Relaxed surfaces of FeCo3Si8 (Pm-3m)

Miller indices refer to the conventional cell with roughly a = 5.3 Å. A slab's termination, or an adsorbate's site, needn't be the most stable one. Unless it was free, the lattice is the bulk crystal's, which may come from another functional.

A (111) slab (9 Co, 3 Fe and 24 Si atoms), relaxed in r2SCAN:
36
Lattice="7.5283 0 0 3.7642 6.5197 0 0 0 21.8315" pbc="T T F"
Si 0 0 7.245
Si 3.764 0.002 7.215
Si 1.883 3.259 7.215
Si 5.645 3.259 7.215
Fe 7.528 4.346 7.758
Co 1.883 1.087 7.881
Co 5.645 1.087 7.881
Co 3.764 4.345 7.881
Si 3.764 2.173 8.593
Si 7.528 2.186 8.616
Si 5.657 5.427 8.616
Si 9.399 5.427 8.616
Si 7.528 4.346 10.094
Si 1.881 1.086 10.169
Si 5.648 1.086 10.169
Si 3.764 4.348 10.169
Fe 3.764 2.173 10.916
Co 7.528 2.173 10.916
Co 5.646 5.433 10.916
Co 9.41 5.433 10.916
Si 0 0 11.737
Si 5.648 3.261 11.663
Si 9.409 3.261 11.663
Si 7.528 6.518 11.663
Si 3.764 2.173 13.238
Si 7.528 2.16 13.215
Si 5.635 5.439 13.215
Si 9.421 5.439 13.215
Co 3.764 0.001 13.95
Co 1.883 3.259 13.95
Co 5.645 3.259 13.95
Fe 0 0 14.073
Si 1.883 1.087 14.617
Si 5.645 1.087 14.617
Si 3.764 4.345 14.617
Si 7.528 4.346 14.586

A (111) slab with H added as an adsorbate (9 Co, 3 Fe, 1 H and 24 Si atoms), relaxed in r2SCAN with the first 20 atoms held:
37
Lattice="7.5283 0 0 3.7642 6.5197 0 0 0 21.8315" pbc="T T F"
Si 0 0 5.995
Si 3.764 0.002 5.965
Si 1.883 3.259 5.965
Si 5.645 3.259 5.965
Fe 7.528 4.346 6.508
Co 1.883 1.087 6.631
Co 5.645 1.087 6.631
Co 3.764 4.345 6.631
Si 3.764 2.173 7.343
Si 7.528 2.186 7.366
Si 5.657 5.427 7.366
Si 9.399 5.427 7.366
Si 7.528 4.346 8.844
Si 1.881 1.086 8.919
Si 5.648 1.086 8.919
Si 3.764 4.348 8.919
Fe 3.764 2.173 9.666
Co 7.528 2.173 9.666
Co 5.646 5.433 9.666
Co 9.41 5.433 9.666
Si 5.651 3.26 10.413
Si 9.405 3.26 10.413
Si 7.528 6.519 10.413
Si 7.528 0.008 10.503
Si 3.764 2.157 11.953
Si 7.528 2.155 11.969
Si 5.636 5.444 11.965
Si 9.421 5.444 11.965
Co 1.895 3.269 12.706
Co 5.634 3.269 12.706
Co 7.528 6.517 12.713
Fe 7.528 0.01 12.903
Si 7.528 4.341 13.333
Si 1.906 1.115 13.356
Si 5.622 1.115 13.356
Si 3.764 4.311 13.359
H 3.764 5.707 14.309

A (111) slab with H added as an adsorbate (9 Co, 3 Fe, 1 H and 24 Si atoms), relaxed in r2SCAN with the first 20 atoms held:
37
Lattice="7.5283 0 0 3.7642 6.5197 0 0 0 21.8315" pbc="T T F"
Si 0 0 5.995
Si 3.764 0.002 5.965
Si 1.883 3.259 5.965
Si 5.645 3.259 5.965
Fe 7.528 4.346 6.508
Co 1.883 1.087 6.631
Co 5.645 1.087 6.631
Co 3.764 4.345 6.631
Si 3.764 2.173 7.343
Si 7.528 2.186 7.366
Si 5.657 5.427 7.366
Si 9.399 5.427 7.366
Si 7.528 4.346 8.844
Si 1.881 1.086 8.919
Si 5.648 1.086 8.919
Si 3.764 4.348 8.919
Fe 3.764 2.173 9.666
Co 7.528 2.173 9.666
Co 5.646 5.433 9.666
Co 9.41 5.433 9.666
Si 9.406 3.261 10.407
Si 7.529 6.516 10.402
Si 0.005 0.006 10.468
Si 5.655 3.259 10.482
Si 9.42 5.459 11.944
Si 3.787 2.192 11.981
Si 7.517 2.188 11.971
Si 5.637 5.433 11.964
Co 3.761 0.014 12.694
Co 1.909 3.279 12.697
Fe 0.01 0.003 12.794
Co 5.658 3.266 12.863
Si 1.88 1.104 13.328
Si 7.581 4.371 13.339
Si 5.659 1.044 13.373
Si 3.734 4.38 13.42
H 5.015 3.617 14.276

A (111) slab with S added as an adsorbate (9 Co, 3 Fe, 1 S and 24 Si atoms), relaxed in r2SCAN with the first 20 atoms held:
37
Lattice="7.5283 0 0 3.7642 6.5197 0 0 0 21.8315" pbc="T T F"
Si 0 0 5.995
Si 3.764 0.002 5.965
Si 1.883 3.259 5.965
Si 5.645 3.259 5.965
Fe 7.528 4.346 6.508
Co 1.883 1.087 6.631
Co 5.645 1.087 6.631
Co 3.764 4.345 6.631
Si 3.764 2.173 7.343
Si 7.528 2.186 7.366
Si 5.657 5.427 7.366
Si 9.399 5.427 7.366
Si 7.528 4.346 8.844
Si 1.881 1.086 8.919
Si 5.648 1.086 8.919
Si 3.764 4.348 8.919
Fe 3.764 2.173 9.666
Co 7.528 2.173 9.666
Co 5.646 5.433 9.666
Co 9.41 5.433 9.666
Si 5.648 3.261 10.354
Si 9.409 3.261 10.354
Si 7.528 6.509 10.404
Si 7.528 0.005 10.508
Si 3.764 2.158 11.925
Si 7.528 2.133 11.973
Si 5.608 5.464 11.972
Si 9.448 5.464 11.972
Co 5.642 3.271 12.62
Co 9.415 3.271 12.62
Co 3.764 0.002 12.706
Fe 7.528 0.03 13.041
Si 7.528 4.343 13.25
Si 1.93 1.153 13.318
Si 5.598 1.153 13.318
Si 3.764 4.228 13.388
S 3.764 5.536 15.016

A (111) slab with S added as an adsorbate (9 Co, 3 Fe, 1 S and 24 Si atoms), relaxed in r2SCAN with the first 20 atoms held:
37
Lattice="7.5283 0 0 3.7642 6.5197 0 0 0 21.8315" pbc="T T F"
Si 0 0 5.995
Si 3.764 0.002 5.965
Si 1.883 3.259 5.965
Si 5.645 3.259 5.965
Fe 7.528 4.346 6.508
Co 1.883 1.087 6.631
Co 5.645 1.087 6.631
Co 3.764 4.345 6.631
Si 3.764 2.173 7.343
Si 7.528 2.186 7.366
Si 5.657 5.427 7.366
Si 9.399 5.427 7.366
Si 7.528 4.346 8.844
Si 1.881 1.086 8.919
Si 5.648 1.086 8.919
Si 3.764 4.348 8.919
Fe 3.764 2.173 9.666
Co 7.528 2.173 9.666
Co 5.646 5.433 9.666
Co 9.41 5.433 9.666
Si 5.657 3.257 10.37
Si 7.536 6.512 10.37
Si 7.511 0.01 10.464
Si 9.41 3.26 10.491
Si 3.734 2.19 11.95
Si 7.563 2.168 11.975
Si 9.433 5.406 11.975
Si 5.591 5.465 11.954
Co 5.64 3.281 12.643
Co 7.507 6.514 12.643
Fe 7.452 0.044 12.816
Co 1.915 3.241 12.87
Si 5.57 1.13 13.203
Si 7.511 4.356 13.32
Si 1.911 1.001 13.529
Si 3.853 4.364 13.529
S 4.398 6.154 14.906

A (111) slab with S added as an adsorbate (9 Co, 3 Fe, 1 S and 24 Si atoms), relaxed in r2SCAN with the first 20 atoms held:
37
Lattice="7.5283 0 0 3.7642 6.5197 0 0 0 21.8315" pbc="T T F"
Si 0 0 5.995
Si 3.764 0.002 5.965
Si 1.883 3.259 5.965
Si 5.645 3.259 5.965
Fe 7.528 4.346 6.508
Co 1.883 1.087 6.631
Co 5.645 1.087 6.631
Co 3.764 4.345 6.631
Si 3.764 2.173 7.343
Si 7.528 2.186 7.366
Si 5.657 5.427 7.366
Si 9.399 5.427 7.366
Si 7.528 4.346 8.844
Si 1.881 1.086 8.919
Si 5.648 1.086 8.919
Si 3.764 4.348 8.919
Fe 3.764 2.173 9.666
Co 7.528 2.173 9.666
Co 5.646 5.433 9.666
Co 9.41 5.433 9.666
Si 0 0 10.258
Si 3.764 0.003 10.457
Si 1.884 3.259 10.457
Si 5.644 3.259 10.457
Si 3.764 2.173 11.957
Si 7.528 2.205 11.981
Si 5.673 5.417 11.981
Si 9.383 5.417 11.981
Fe 0 0 12.474
Co 3.764 0.014 12.809
Co 1.895 3.253 12.809
Co 5.634 3.253 12.809
Si 1.814 1.047 13.419
Si 5.715 1.047 13.419
Si 7.528 4.346 13.428
Si 3.764 4.425 13.419
S 0 0 14.755
